Relaxed surfaces of RuBi3Nb12O36 (P1)

Miller indices refer to the conventional cell with roughly a = 9.3 Å, b = 9.7 Å, c = 10.0 Å, alpha = 66.1°, beta = 109.3°, gamma = 72.3°. A slab's termination, or an adsorbate's site, needn't be the most stable one. Unless it was free, the lattice is the bulk crystal's, which may come from another functional.

A (10-2) slab (9 Bi, 36 Nb, 108 O and 3 Ru atoms, net moment 9 μB), relaxed in r2SCAN with the first 54 atoms held:
156
Lattice="9.6286 0 0 -0.0728 15.2045 0 0 0 28.171" pbc="T T F"
O 3.068 4.295 11.686
O 8.204 13.304 11.934
O 8.242 5.7 11.954
Nb 7.652 7.508 12.219
O 0.184 8.008 12.345
Nb 7.578 11.369 12.328
Nb 7.586 15.071 12.325
O 0.176 0.345 12.433
Nb 7.586 3.762 12.37
O 5.828 4.279 12.438
O 5.848 7.261 12.423
O 0.175 11.1 12.375
O 5.779 14.836 12.424
O 0.16 3.551 12.47
O 5.808 11.864 12.454
O 4.274 2.003 12.776
O 7.378 9.52 12.775
O 4.26 9.593 12.806
O 7.396 1.909 12.898
Nb 4.147 0.283 13.241
Nb 4.13 7.869 13.264
Nb 4.126 4.064 13.429
Nb 4.09 11.685 13.425
O 0.759 5.722 13.897
O 3.975 5.783 13.898
O 0.753 13.324 13.887
O 3.946 13.406 13.9
O 2.426 0.474 14.23
O 8.061 7.392 14.209
O 2.4 8.056 14.216
O 2.368 11.062 14.233
O 8.064 11.718 14.246
O 2.395 3.434 14.254
O 8.025 4.035 14.332
Nb 0.623 7.605 14.3
O 7.999 14.955 14.27
Nb 0.582 15.197 14.342
Nb 0.591 3.656 14.416
Nb 0.561 11.283 14.412
O -0.015 9.51 14.75
O 9.558 1.897 14.809
O 5.259 0.569 14.966
O 5.161 3.419 14.992
O 5.163 8.128 15.022
O 5.064 11.028 15.041
Bi 7.225 9.336 15.142
Ru 7.308 1.817 15.159
Bi 7.858 5.524 16.065
Bi 7.817 13.202 16.059
O 0.33 4.335 16.237
O 0.385 7.268 16.197
O 0.287 11.914 16.23
O 0.352 14.822 16.225
O 5.462 13.319 16.498
O 1.049 5.701 7.158
O 1.013 13.325 7.21
O 0.811 1.943 7.399
O 0.753 9.524 7.352
O 8.562 7.468 7.576
O 8.562 11.618 7.611
O 8.594 3.943 7.68
O 8.543 15.144 7.685
Nb 0.931 3.824 7.781
Nb 0.87 7.538 7.771
O 2.828 7.817 7.758
O 2.831 11.287 7.802
Nb 0.857 11.366 7.811
Nb 0.873 15.124 7.782
O 2.872 0.262 7.861
O 2.893 3.641 7.867
O 6.844 9.592 8.129
O 6.814 1.961 8.17
O 6.794 5.729 8.705
Nb 7.085 7.843 8.704
O 6.722 13.404 8.66
Nb 7.111 0.232 8.784
Nb 7.101 3.901 8.811
Nb 7.062 11.548 8.752
O 5.192 7.786 9.321
O 5.18 11.235 9.377
O 5.215 0.233 9.5
O 5.206 3.597 9.494
Nb 3.396 7.621 9.544
O 1.024 3.987 9.623
O 3.203 5.726 9.552
O 1.022 7.472 9.581
O 1.003 11.444 9.642
Nb 3.392 11.416 9.594
O 3.168 13.332 9.561
O 0.957 15.04 9.624
Nb 3.421 0.028 9.672
Nb 3.417 3.795 9.675
O 2.913 9.52 10.059
O 2.78 1.938 10.187
O 7.858 8.093 10.337
O 7.931 0.535 10.424
O 7.914 3.455 10.429
O 7.829 11.184 10.364
Bi 0.586 1.894 10.877
Ru 1.135 9.504 11.193
Bi 1.289 5.742 11.597
O 3.028 7.329 11.634
Bi 1.149 13.121 11.609
O 2.986 11.787 11.666
O 3.016 14.901 11.661
O 5.474 5.695 16.385
Nb 4.844 15.169 16.79
O 7.077 0.44 16.873
O 7.094 3.499 16.889
Nb 4.851 3.838 16.857
O 3.101 4.258 16.868
O 3.094 7.277 16.91
Nb 4.9 7.447 16.866
Nb 4.793 11.525 16.873
O 3.017 11.868 16.908
O 3.066 14.898 16.856
O 7.03 7.957 16.952
O 6.994 11.174 16.996
O 1.492 2.028 17.362
O 4.615 9.536 17.438
O 1.394 9.601 17.374
O 4.613 1.934 17.496
Nb 1.359 7.847 17.819
Nb 1.442 0.312 17.923
Nb 1.282 11.686 18.003
Nb 1.446 4.052 18.098
O 7.758 5.713 18.309
O 7.665 13.355 18.316
O 1.268 13.409 18.437
O 1.421 5.837 18.464
O 5.321 4.246 18.734
O 5.345 7.182 18.74
O 5.253 14.834 18.722
Nb 7.555 0.085 18.899
O 9.379 0.412 18.898
Nb 7.552 7.656 18.937
O 9.404 7.958 18.937
O 5.132 11.64 18.862
O 9.39 3.543 18.951
Nb 7.538 3.741 18.954
O 9.32 11.14 18.96
Nb 7.458 11.322 18.968
O 6.992 1.935 19.204
Ru 3.858 9.827 19.179
O 2.807 8.379 19.332
O 7.03 9.507 19.262
O 2.618 0.527 19.395
O 2.631 3.442 19.42
O 2.568 11.071 19.438
Bi 4.133 1.949 19.618
Bi 5.368 5.743 20.403
Bi 5.309 13.377 20.404
O 7.004 4.365 20.621
O 7.049 7.054 20.612
O 6.944 12.043 20.607
O 6.953 14.742 20.601
